Relaxed crystal structures

SnTe5 (P2/m), relaxed in HSE06:
{"group": "P2/m", "cell": {"a": 5.668, "b": 4.239, "c": 8.124, "beta": 94.34}, "sites": [["Sn", "1a", 0, 0, 0], ["Te", "1f", 0, 0.5, 0.5], ["Te", "2m", 0.2774, 0, 0.3353], ["Te", "2n", 0.3332, 0.5, 0.8677]]}

SrSnI4 (C2/m), relaxed in HSE06:
{"group": "C2/m", "cell": {"a": 17.326, "b": 4.692, "c": 8.171, "beta": 118.18}, "sites": [["Sr", "2a", 0, 0, 0], ["Sn", "2d", 0, 0.5, 0.5], ["I", "4i", 0.1161, 0, 0.7761], ["I", "4i", 0.3826, 0, 0.7069]]}

SnSe5 (C2/m), relaxed in HSE06:
{"group": "C2/m", "cell": {"a": 13.72, "b": 3.795, "c": 6.445, "beta": 99.67}, "sites": [["Sn", "2a", 0, 0, 0], ["Se", "2d", 0, 0.5, 0.5], ["Se", "4i", 0.1145, 0, 0.3836], ["Se", "4i", 0.3842, 0, 0.128]]}

SrSnBr4 (C2/m), relaxed in HSE06:
{"group": "C2/m", "cell": {"a": 16.005, "b": 4.496, "c": 7.802, "beta": 119.19}, "sites": [["Sr", "2a", 0, 0, 0], ["Sn", "2d", 0, 0.5, 0.5], ["Br", "4i", 0.1127, 0, 0.7751], ["Br", "4i", 0.3875, 0, 0.7149]]}

BaSnI4 (P2/c), relaxed in HSE06:
{"group": "P2/c", "cell": {"a": 7.975, "b": 8.262, "c": 8.418, "beta": 101.9}, "sites": [["Ba", "2e", 0, 0.2419, 0.25], ["Sn", "2f", 0.5, 0.6699, 0.25], ["I", "4g", 0.2531, 0.0664, 0.5941], ["I", "4g", 0.241, 0.4307, -0.0187]]}

CaSnCl4 (C2/m), relaxed in HSE06:
{"group": "C2/m", "cell": {"a": 15.044, "b": 4.193, "c": 7.335, "beta": 118.58}, "sites": [["Ca", "2a", 0, 0, 0], ["Sn", "2d", 0, 0.5, 0.5], ["Cl", "4i", 0.1086, 0, 0.786], ["Cl", "4i", 0.3947, 0, 0.7384]]}

ZnSnF4 (P-1), relaxed in HSE06:
{"group": "P-1", "cell": {"a": 5.09, "b": 5.539, "c": 6.75, "alpha": 73.3, "beta": 71.75, "gamma": 90.13}, "sites": [["Zn", "1a", 0, 0, 0], ["Zn", "1e", 0.5, 0.5, 0], ["Sn", "2i", 0.2186, 0.7321, 0.5824], ["F", "2i", 0.0174, 0.9724, 0.3083], ["F", "2i", 0.1849, 0.4468, 0.2965], ["F", "2i", 0.2437, 0.338, 0.8818], ["F", "2i", 0.3312, 0.8156, 0.8794]]}

SrZnF4 (C2/c), relaxed in HSE06:
{"group": "C2/c", "cell": {"a": 11.802, "b": 5.574, "c": 5.643, "beta": 113.48}, "sites": [["Sr", "4e", 0, 0.2376, 0.25], ["Zn", "4c", 0.25, 0.25, 0], ["F", "8f", 0.1106, 0.4175, 0.9992], ["F", "8f", 0.1474, 0.0547, 0.6693]]}
